Relaxed structures: Pbam PbZrO3(001) on C2/m Ga2O3(100)

1 cell of PbZrO3(001) on 4 of Ga2O3(100), with [100] along [010]; the film is strained by +3.4% and −1.6% in the plane and −0.1% along its normal. The learned potential PET-MAD placed the film on the substrate, for up to three pairs of terminations. DFT then relaxed up to 6 Å on each side of the interface, with the rest of the substrate held and the rest of the film rigid, and the same atoms of each slab alone.

The interface (64 Ga, 168 O, 24 Pb and 24 Zr atoms), relaxed in r2SCAN+rVV10:
280
Lattice="6.0793 0 0 0 11.6139 0 0 0 60.48" pbc="T T F"
O 1.518 1.219 6.812
O 4.557 1.219 6.812
O 1.52 4.522 6.831
O 4.559 4.522 6.831
O 1.518 7.026 6.812
O 4.557 7.026 6.812
O 1.52 10.329 6.831
O 4.559 10.329 6.831
Ga 3.038 5.777 7.089
Ga 6.077 5.777 7.089
Ga 3.038 11.584 7.089
Ga 6.077 11.584 7.089
Ga 1.519 2.866 7.69
Ga 4.559 2.866 7.69
Ga 1.519 8.673 7.69
Ga 4.559 8.673 7.69
O -0.001 2.855 8.752
O 3.039 2.855 8.752
O -0.001 8.661 8.752
O 3.039 8.661 8.752
O 0 5.8 8.98
O 3.04 5.8 8.98
O 0 11.607 8.98
O 3.04 11.607 8.98
Ga 1.52 5.769 9.994
Ga 4.559 5.769 9.994
Ga 1.52 11.575 9.994
Ga 4.559 11.575 9.994
Ga 3.038 2.958 10.7
Ga 6.077 2.958 10.7
Ga 3.038 8.765 10.7
Ga 6.077 8.765 10.7
O 1.518 4.153 10.835
O 4.558 4.153 10.835
O 1.518 9.96 10.835
O 4.558 9.96 10.835
O 1.519 1.573 10.905
O 4.559 1.573 10.905
O 1.519 7.38 10.905
O 4.559 7.38 10.905
O 0 2.749 12.724
O 3.04 2.749 12.724
O 0 8.556 12.724
O 3.04 8.556 12.724
O 0 0.141 12.812
O 3.04 0.141 12.812
O 0 5.948 12.812
O 3.04 5.948 12.812
Ga 1.52 1.353 12.892
Ga 4.559 1.353 12.892
Ga 1.52 7.16 12.892
Ga 4.559 7.16 12.892
Ga 0 4.341 13.7
Ga 3.04 4.341 13.7
Ga 0 10.148 13.7
Ga 3.04 10.148 13.7
O 1.52 4.299 14.738
O 4.559 4.299 14.738
O 1.52 10.106 14.738
O 4.559 10.106 14.738
O 1.52 1.485 14.822
O 4.559 1.485 14.822
O 1.52 7.292 14.822
O 4.559 7.292 14.822
Ga 0 1.442 15.861
Ga 3.04 1.442 15.861
Ga 0 7.249 15.861
Ga 3.04 7.249 15.861
Ga 1.52 4.431 16.669
Ga 4.559 4.431 16.669
O 0 5.643 16.749
O 3.04 5.643 16.749
Ga 1.52 10.237 16.669
Ga 4.559 10.237 16.669
O 0 11.45 16.749
O 3.04 11.45 16.749
O 0 3.035 16.837
O 3.04 3.035 16.837
O 0 8.842 16.837
O 3.04 8.842 16.837
O 1.52 4.206 18.665
O 4.559 4.206 18.665
O 1.52 10.013 18.665
O 4.559 10.013 18.665
O 1.52 1.599 18.753
O 4.559 1.599 18.753
Ga 0 2.811 18.833
Ga 3.04 2.811 18.833
O 1.52 7.406 18.753
O 4.559 7.406 18.753
Ga 0 8.618 18.833
Ga 3.04 8.618 18.833
Ga 1.52 5.799 19.641
Ga 4.559 5.799 19.641
Ga 1.52 11.606 19.641
Ga 4.559 11.606 19.641
O 0 5.756 20.68
O 3.04 5.756 20.68
O 0 11.563 20.68
O 3.04 11.563 20.68
O 0 2.942 20.764
O 3.04 2.942 20.764
O 0 8.749 20.764
O 3.04 8.749 20.764
Ga 1.52 2.9 21.802
Ga 4.559 2.9 21.802
Ga 1.52 8.707 21.802
Ga 4.559 8.707 21.802
Ga 0 0.081 22.61
Ga 3.04 0.081 22.61
Ga 0 5.888 22.61
Ga 3.04 5.888 22.61
O 1.52 1.293 22.69
O 4.559 1.293 22.69
O 1.52 7.1 22.69
O 4.559 7.1 22.69
O 1.52 4.492 22.778
O 4.559 4.492 22.778
O 1.52 10.299 22.778
O 4.559 10.299 22.778
O 0.002 5.664 24.604
O 3.018 5.662 24.605
O 0.017 11.468 24.605
O 3.033 11.47 24.604
O 0.008 3.071 24.675
O 3.031 3.069 24.704
O 0.004 8.876 24.703
O 3.027 8.878 24.676
Ga 1.514 4.277 24.778
Ga 4.559 4.264 24.77
Ga 1.521 10.084 24.779
Ga 4.556 10.071 24.77
Ga 0.07 1.463 25.542
Ga 2.965 7.27 25.543
Ga 3.01 1.451 25.566
Ga 0.026 7.259 25.565
O 4.589 1.414 26.496
O 4.527 7.222 26.495
O 1.532 1.431 26.65
O 1.503 7.238 26.65
O 1.492 4.373 26.728
O 4.555 4.392 26.702
O 1.547 10.181 26.729
O 4.562 10.2 26.703
Ga 3.034 4.355 27.718
Ga 0.005 10.163 27.719
Ga 6.051 4.359 27.782
Ga 3.067 10.167 27.784
Ga 4.612 1.405 28.333
Ga 4.506 7.211 28.332
O 3.104 2.74 28.635
O 6.049 2.708 28.646
O 3.071 8.517 28.648
O 6.014 8.547 28.635
O 0.053 0.137 28.731
O 3.113 0.186 28.676
Ga 1.562 1.52 28.724
O 2.988 5.943 28.73
O 6.006 5.993 28.673
Ga 1.478 7.326 28.725
O 1.657 1.568 30.755
O 1.388 7.371 30.755
Pb 1.951 4.849 30.853
Pb 1.085 10.662 30.858
O 4.159 4.266 30.974
O 4.957 10.072 30.975
Pb 4.111 1.974 31.129
Pb 4.997 7.787 31.127
O 0.195 0.016 32.804
O 3.116 0.273 32.803
O 2.825 5.805 32.809
O 5.98 6.102 32.809
Zr 1.391 1.684 32.866
Zr 4.667 4.621 32.893
Zr 1.647 7.49 32.861
Zr 4.449 10.429 32.895
O 5.971 3.027 32.981
O 3.172 8.808 32.978
O 3.046 2.974 33.103
O 0.013 8.798 33.107
O 1.636 1.321 34.946
O 1.407 7.126 34.946
Pb 4.126 1.687 34.962
Pb 1.91 4.661 34.951
O 4.312 4.834 34.962
Pb 4.992 7.489 34.951
Pb 1.124 10.46 34.954
O 4.804 10.643 34.962
O 3.035 3.098 36.654
O 6.078 8.9 36.651
O 6.072 3.089 36.834
O 3.037 8.906 36.836
Zr 1.45 1.663 36.998
Zr 4.628 4.528 36.999
Zr 1.588 7.47 36.998
Zr 4.491 10.334 36.998
O 0.174 0.075 37.234
O 3.213 0.307 37.235
O 2.869 5.886 37.232
O 5.909 6.111 37.233
Pb 4.244 1.567 39.044
O 1.825 1.953 39.046
O 4.253 4.239 39.046
Pb 1.836 4.623 39.046
Pb 4.88 7.375 39.047
O 1.214 7.759 39.047
O 4.865 10.044 39.047
Pb 1.204 10.432 39.047
O 0.176 0.074 40.861
O 3.213 0.308 40.858
O 2.865 5.882 40.862
O 5.904 6.115 40.864
Zr 1.452 1.663 41.095
Zr 4.628 4.526 41.095
Zr 1.589 7.471 41.095
Zr 4.491 10.335 41.095
O 6.074 3.09 41.257
O 3.04 8.904 41.261
O 3.035 3.098 41.441
O 0.001 8.902 41.443
O 1.691 1.3 43.138
Pb 4.199 1.652 43.139
Pb 1.881 4.545 43.136
O 4.387 4.885 43.138
O 1.348 7.112 43.137
Pb 4.92 7.454 43.135
Pb 1.161 10.346 43.138
O 4.733 10.696 43.138
O 3.035 3.098 44.836
O 6.078 8.9 44.832
O 6.072 3.089 45.015
O 3.037 8.906 45.017
Zr 1.45 1.663 45.179
Zr 4.628 4.528 45.18
Zr 1.588 7.47 45.18
Zr 4.491 10.334 45.18
O 0.174 0.075 45.415
O 3.213 0.307 45.416
O 2.869 5.886 45.414
O 5.909 6.111 45.415
Pb 4.244 1.567 47.226
O 1.825 1.953 47.228
O 4.253 4.239 47.228
Pb 1.836 4.623 47.227
Pb 4.88 7.375 47.228
O 1.214 7.759 47.229
O 4.865 10.044 47.228
Pb 1.204 10.432 47.229
O 0.176 0.074 49.042
O 3.213 0.308 49.039
O 2.865 5.882 49.043
O 5.904 6.115 49.045
Zr 4.67 4.476 49.246
Zr 1.63 7.526 49.248
Zr 1.51 1.615 49.273
O 0.101 3.153 49.347
Zr 4.55 10.387 49.273
O 3.145 8.844 49.35
O 3.038 3.126 49.6
O 0.002 8.871 49.602
Pb 1.884 4.436 51.136
Pb 4.918 7.584 51.148
O 4.471 4.829 51.333
O 1.446 7.166 51.332
O 1.435 1.549 51.359
O 4.476 10.439 51.361
Pb 4.441 1.681 51.895
Pb 1.409 10.327 51.9
O 6.038 8.877 53.145
O 2.995 3.116 53.152
Zr 1.426 1.721 53.276
Zr 4.604 4.731 53.289
Zr 1.567 7.271 53.289
Zr 4.47 10.284 53.28
O 0.018 0.114 53.411
O 3.058 0.266 53.402
O 5.917 3.028 53.387
O 2.881 8.968 53.394
O 3.032 5.973 53.648
O 6.072 6.024 53.642

The strained slab of Pbam PbZrO3(001) alone (72 O, 24 Pb and 24 Zr atoms), relaxed in r2SCAN+rVV10:
120
Lattice="6.0793 0 0 0 11.6139 0 0 0 36" pbc="T T F"
Pb 4.138 1.712 6.61
Pb 1.94 4.463 6.616
Pb 4.982 7.522 6.617
Pb 1.095 10.276 6.606
O 1.946 2.158 6.728
O 4.129 4.014 6.729
O 1.091 7.974 6.73
O 4.986 9.828 6.728
O 3.366 0.413 8.421
O 2.729 5.779 8.415
O 5.77 6.205 8.414
O 0.328 11.57 8.421
Zr 1.475 1.658 8.678
O 6.069 3.078 8.749
Zr 4.602 4.522 8.679
Zr 1.564 7.465 8.679
Zr 4.515 10.328 8.679
O 3.036 8.902 8.752
O 3.029 3.095 9.164
O 6.071 8.889 9.165
O 1.692 1.287 10.735
O 4.387 4.885 10.735
O 1.35 7.099 10.735
O 4.733 10.698 10.735
Pb 4.18 1.646 10.759
Pb 1.899 4.534 10.766
Pb 4.938 7.455 10.765
Pb 1.142 10.341 10.758
O 3.036 3.092 12.437
O 6.079 8.894 12.433
O 6.074 3.083 12.616
O 3.038 8.9 12.618
Zr 1.451 1.657 12.78
Zr 4.629 4.522 12.781
Zr 1.589 7.465 12.781
Zr 4.492 10.328 12.781
O 0.175 0.069 13.017
O 3.214 0.301 13.018
O 2.87 5.88 13.015
O 5.91 6.105 13.016
Pb 4.245 1.561 14.827
O 1.826 1.947 14.829
O 4.254 4.233 14.829
Pb 1.837 4.617 14.829
Pb 4.881 7.369 14.83
O 1.216 7.753 14.83
O 4.866 10.039 14.83
Pb 1.205 10.427 14.83
O 0.177 0.068 16.644
O 3.215 0.302 16.64
O 2.866 5.877 16.645
O 5.905 6.109 16.647
Zr 1.453 1.657 16.878
Zr 4.629 4.52 16.878
Zr 1.59 7.466 16.878
Zr 4.492 10.329 16.878
O 6.075 3.085 17.04
O 3.041 8.898 17.044
O 3.036 3.092 17.224
O 0.002 8.896 17.226
O 1.692 1.295 18.92
Pb 4.2 1.646 18.922
Pb 1.882 4.539 18.919
O 4.388 4.88 18.92
O 1.349 7.107 18.92
Pb 4.921 7.448 18.918
Pb 1.162 10.341 18.921
O 4.734 10.69 18.92
O 3.036 3.092 20.619
O 6.079 8.894 20.615
O 6.074 3.083 20.798
O 3.038 8.9 20.8
Zr 1.451 1.657 20.962
Zr 4.629 4.522 20.963
Zr 1.589 7.465 20.962
Zr 4.492 10.328 20.963
O 0.175 0.069 21.198
O 3.214 0.301 21.199
O 2.87 5.88 21.197
O 5.91 6.105 21.198
Pb 4.245 1.561 23.009
O 1.826 1.947 23.011
O 4.254 4.233 23.011
Pb 1.837 4.617 23.01
Pb 4.881 7.369 23.011
O 1.216 7.753 23.012
O 4.866 10.039 23.011
Pb 1.205 10.427 23.012
O 0.177 0.068 24.825
O 3.215 0.302 24.822
O 2.866 5.877 24.826
O 5.905 6.109 24.828
Zr 4.671 4.47 25.029
Zr 1.631 7.52 25.031
Zr 1.511 1.609 25.056
O 0.102 3.147 25.13
O 3.146 8.838 25.133
Zr 4.551 10.381 25.055
O 3.039 3.12 25.383
O 0.003 8.865 25.384
Pb 1.885 4.43 26.919
Pb 4.919 7.579 26.931
O 1.437 1.544 27.142
O 4.472 4.824 27.116
O 1.447 7.16 27.115
O 4.477 10.433 27.144
Pb 4.442 1.676 27.678
Pb 1.41 10.321 27.682
O 2.996 3.11 28.934
O 6.04 8.871 28.928
Zr 1.427 1.715 29.059
Zr 4.605 4.725 29.072
Zr 1.568 7.265 29.072
Zr 4.471 10.278 29.062
O 0.019 0.108 29.194
O 3.059 0.26 29.185
O 5.918 3.022 29.17
O 2.882 8.962 29.177
O 3.033 5.967 29.431
O 6.073 6.019 29.425
